Relaxed surfaces of Bi2Se2O9 (C2/m)

Miller indices refer to the conventional cell with roughly a = 14.2 Å, b = 7.3 Å, c = 10.3 Å, beta = 126.8°. A slab's termination, or an adsorbate's site, needn't be the most stable one. Unless it was free, the lattice is the bulk crystal's, which may come from another functional.

A (001) slab (8 Bi, 36 O and 8 Se atoms), relaxed in r2SCAN:
52
Lattice="7.3097 0 0 -3.6549 7.1064 0 0 0 29.2575" pbc="T T F"
O 3.655 6.64 7.239
O 2.329 4.26 7.348
O 4.981 4.26 7.348
Bi 0 4.492 7.599
O 0 2.518 7.782
Se 3.655 5.092 7.847
O 2.342 0.541 8.943
O 4.968 0.541 8.943
Bi 0 0.919 9.138
O 3.655 5.348 9.474
O 0 4.965 9.731
Se 3.655 1.014 9.82
O 3.655 2.657 9.999
O 0 2.569 10.999
Se 0 4.186 11.215
O 3.655 0.339 11.314
O 3.655 6.874 11.629
Bi 3.655 4.252 11.788
O -1.323 4.677 12.053
O 1.323 4.677 12.053
Se 0 0.038 13.251
O 3.655 2.768 13.447
Bi 3.655 0.631 13.704
O 1.315 0.85 13.78
O 5.995 0.85 13.78
O 3.655 5.566 13.823
O 0 5.749 15.435
O -1.315 3.358 15.477
O 1.315 3.358 15.477
Bi 3.655 3.577 15.553
O 3.655 1.44 15.811
Se 0 4.17 16.006
O -2.332 6.638 17.204
O 2.332 6.638 17.204
Bi 0 7.063 17.47
O 0 4.441 17.629
O 3.655 3.869 17.943
Se 0 0.022 18.042
O 0 1.639 18.259
O 3.655 1.551 19.258
Se 3.655 3.194 19.437
O 3.655 6.35 19.527
O 0 5.967 19.784
Bi 0 3.289 20.12
O 2.342 3.667 20.314
O 4.968 3.667 20.314
Se 0 6.223 21.41
O 0 1.691 21.476
Bi 3.655 6.823 21.658
O -1.326 7.054 21.909
O 1.326 7.054 21.909
O 0 4.674 22.018

A (201) slab (12 Bi, 54 O and 12 Se atoms), relaxed in r2SCAN:
78
Lattice="7.3097 0 0 3.6549 15.5836 0 0 0 25.6554" pbc="T T F"
O 3.655 1.407 7.667
O 7.31 9.22 7.732
O 3.655 13.473 7.817
O 7.31 5.062 7.919
O 3.655 8.97 8.673
Bi 3.655 3.095 8.89
O 2.306 6.655 8.865
O 5.003 6.655 8.865
O 5.992 11.321 8.944
O 8.627 11.321 8.944
Bi 7.31 15.357 8.888
Se 7.31 10.319 8.951
Se 7.31 3.954 9.145
Se 3.655 14.461 9.115
O 1.312 2.981 9.154
O 5.998 2.981 9.154
O 4.972 15.422 9.249
O 9.647 15.422 9.249
Bi 7.31 7.099 9.314
Bi 3.655 11.213 9.306
Se 3.655 7.47 9.358
O 3.655 1.426 10.316
O 7.31 9.361 10.302
O 3.655 13.331 10.386
O 7.31 4.997 10.469
O 3.655 4.521 10.93
O 3.655 7.607 10.988
O 3.655 10.76 11.447
O 7.31 14.427 11.394
O 7.31 7.205 11.733
O 7.31 2.817 12.381
Bi 3.655 1.02 12.5
O 1.327 0.485 12.589
O 5.983 0.485 12.589
Se 3.655 4.717 12.551
O 5.99 12.38 12.59
O 8.629 12.38 12.59
Se 7.31 13.334 12.649
Bi 3.655 12.563 12.789
Bi 3.655 9.062 12.867
Se 7.31 8.29 13.007
Se 7.31 1.324 13.104
O 2.328 5.556 13.067
O 4.982 5.556 13.067
O 5.99 9.244 13.066
O 8.629 9.244 13.066
Bi 7.31 5.021 13.156
O 3.655 3.224 13.275
O 7.31 14.419 13.922
O 3.655 10.865 14.208
O 7.31 7.197 14.261
O 7.31 1.52 14.725
O 3.655 14.018 14.667
O 3.655 1.044 15.186
O 7.31 4.614 15.34
O 3.655 8.293 15.269
O 7.31 12.263 15.353
Bi 3.655 10.411 16.35
Se 3.655 14.154 16.297
Bi 7.31 14.525 16.342
O 2.338 6.202 16.406
O 4.972 6.202 16.406
Se 3.655 2.087 16.51
O 2.343 3.059 16.501
O 4.967 3.059 16.501
Se 3.655 7.163 16.541
O 5.992 10.304 16.711
O 8.627 10.304 16.711
Se 7.31 11.305 16.705
Bi 7.31 2.946 16.766
Bi 7.31 6.268 16.768
O 5.003 14.97 16.79
O 9.616 14.97 16.79
O 3.655 12.654 16.982
O 3.655 0.979 17.736
O 3.655 8.152 17.838
O 7.31 12.405 17.924
O 7.31 4.634 17.988

A (10-1) slab (12 Bi, 54 O and 12 Se atoms), relaxed in r2SCAN:
78
Lattice="7.3097 0 0 0 11.5124 0 0 0 29.6801" pbc="T T F"
O 1.329 2.224 7.32
O 5.98 2.224 7.32
Bi 3.655 2.254 7.577
O 3.655 4.345 7.746
Se 0 1.843 8.206
O 3.655 11.45 8.214
O 0 0.257 8.602
O 1.318 5.874 8.754
O 5.992 5.874 8.754
Bi 3.655 5.985 8.913
O 3.655 8.865 8.984
Se 3.655 10.406 9.508
O 0 2.784 9.569
Se 0 6.122 9.693
O 3.655 2.187 9.812
O 0 7.652 10.358
Bi 0 10.381 10.533
O 2.326 10.725 10.455
O 4.984 10.725 10.455
O 3.655 4.765 10.768
O 0 5.182 11.046
Se 3.655 3.15 11.161
O 0 0.513 11.919
Bi 0 2.724 11.857
O 2.343 2.811 12.07
O 4.967 2.811 12.07
O 2.33 7.163 12.305
O 4.979 7.163 12.305
O 0 9.402 12.642
Bi 0 7.219 12.77
Se 3.655 6.85 13.236
O 0 4.692 13.646
O 2.339 11.001 13.748
O 4.971 11.001 13.748
O 3.655 5.296 13.76
Bi 0 11.081 13.96
O 0 2.211 14.287
O 3.655 7.858 14.546
Se 3.655 11.215 14.693
Se 0 3.734 14.987
O 0 7.091 15.134
O 3.655 1.225 15.393
Bi 3.655 3.867 15.72
O 1.316 3.948 15.932
O 5.993 3.948 15.932
O 0 9.652 15.92
O 3.655 10.256 16.034
Se 0 8.098 16.444
Bi 3.655 7.729 16.91
O 3.655 5.547 17.038
O 1.324 7.786 17.375
O 5.985 7.786 17.375
O 1.312 0.625 17.61
O 5.998 0.625 17.61
Bi 3.655 0.713 17.823
O 3.655 2.923 17.761
Se 0 0.287 18.519
O 3.655 9.767 18.634
O 0 10.184 18.912
Bi 3.655 4.568 19.147
O 1.329 4.224 19.225
O 5.981 4.224 19.225
O 3.655 7.297 19.322
O 0 1.249 19.868
Se 3.655 8.827 19.987
O 3.655 0.652 20.112
Se 0 4.543 20.172
O 0 6.084 20.696
Bi 0 8.963 20.767
O 2.337 9.075 20.926
O 4.972 9.075 20.926
O 3.655 3.179 21.078
Se 3.655 1.593 21.474
O 0 3.498 21.466
O 0 10.604 21.934
Bi 0 1.183 22.103
O 2.325 1.213 22.36
O 4.984 1.213 22.36

A (20-3) slab (16 Bi, 72 O and 16 Se atoms), relaxed in r2SCAN:
104
Lattice="7.3097 0 0 -3.6549 17.2559 0 0 0 29.9169" pbc="T T F"
O 3.655 16.58 7.394
O -1.332 14.495 7.644
O 1.332 14.495 7.644
O 2.334 1.174 7.857
O 4.975 1.174 7.857
Bi 3.655 14.524 7.886
Bi 0 1.209 8.014
Se 0 14.401 8.607
Se 3.655 1.706 8.687
O 3.655 3.359 8.816
O 3.655 12.593 9.211
O 0 13.001 9.448
O 0 15.7 9.625
O 3.655 15.213 10.022
O 0 0.698 10.137
O 3.655 1.184 10.242
O 3.655 5.888 10.714
O 3.655 10.439 10.81
Se 3.655 12.066 10.794
O 1.313 3.568 10.877
O 5.997 3.568 10.877
Se 3.655 16.535 11.017
Bi 3.655 3.86 11.157
O -1.318 7.642 11.268
O 1.318 7.642 11.268
Bi 3.655 7.752 11.491
O -2.329 12.689 11.567
O 2.329 12.689 11.567
Bi 0 12.383 11.761
Bi 0 16.454 11.807
Se 0 3.538 11.868
O -2.346 16.508 11.985
O 2.346 16.508 11.985
Se 0 8.129 12.106
O 0 9.783 12.336
O 0 14.373 12.574
O 0 2.202 12.819
O 0 4.883 12.839
O 3.655 1.62 12.881
O 3.655 4.4 13.546
O 3.655 7.113 13.618
O 0 7.596 13.662
O 0 12.094 14.055
O 0 16.709 14.259
Se 3.655 1.122 14.448
O 2.332 9.783 14.421
O 4.978 9.783 14.421
Se 3.655 5.71 14.524
O -2.338 13.885 14.63
O 2.338 13.885 14.63
Bi 0 10.035 14.8
Bi 0 14.094 14.803
Bi 0 1.402 15.114
Bi 0 5.461 15.117
O 2.338 1.611 15.287
O 4.972 1.611 15.287
Se 3.655 9.786 15.393
O 2.332 5.713 15.496
O 4.978 5.713 15.496
Se 3.655 14.374 15.469
O 3.655 16.042 15.658
O 0 3.402 15.862
O 0 7.9 16.255
O 3.655 8.383 16.299
O 3.655 11.096 16.371
O 3.655 13.876 17.036
O 0 10.613 17.078
O 0 13.294 17.098
O 0 1.123 17.343
O 0 5.713 17.581
Se 0 7.367 17.811
O -1.309 16.244 17.932
O 1.309 16.244 17.932
Se 0 11.958 18.049
Bi 3.655 16.298 18.11
Bi 0 3.113 18.156
O 2.329 2.807 18.35
O 4.981 2.807 18.35
Bi 3.655 7.744 18.426
O -1.318 7.854 18.649
O 1.318 7.854 18.649
Bi 3.655 11.636 18.76
Se 0 16.217 18.9
O -1.313 11.928 19.039
O 1.313 11.928 19.039
Se 3.655 3.43 19.123
O 3.655 5.057 19.107
O 3.655 9.608 19.203
O 3.655 14.312 19.675
O 0 14.797 19.78
O 3.655 0.283 19.895
O 3.655 17.052 20.292
O 0 2.495 20.469
O 3.655 2.903 20.706
O 3.655 12.136 21.101
Se 3.655 13.79 21.23
Se 0 1.095 21.31
Bi 0 14.287 21.903
Bi 3.655 0.971 22.031
O -2.334 14.322 22.06
O 2.334 14.322 22.06
O 1.332 1.001 22.273
O 5.978 1.001 22.273
O 0 16.172 22.523
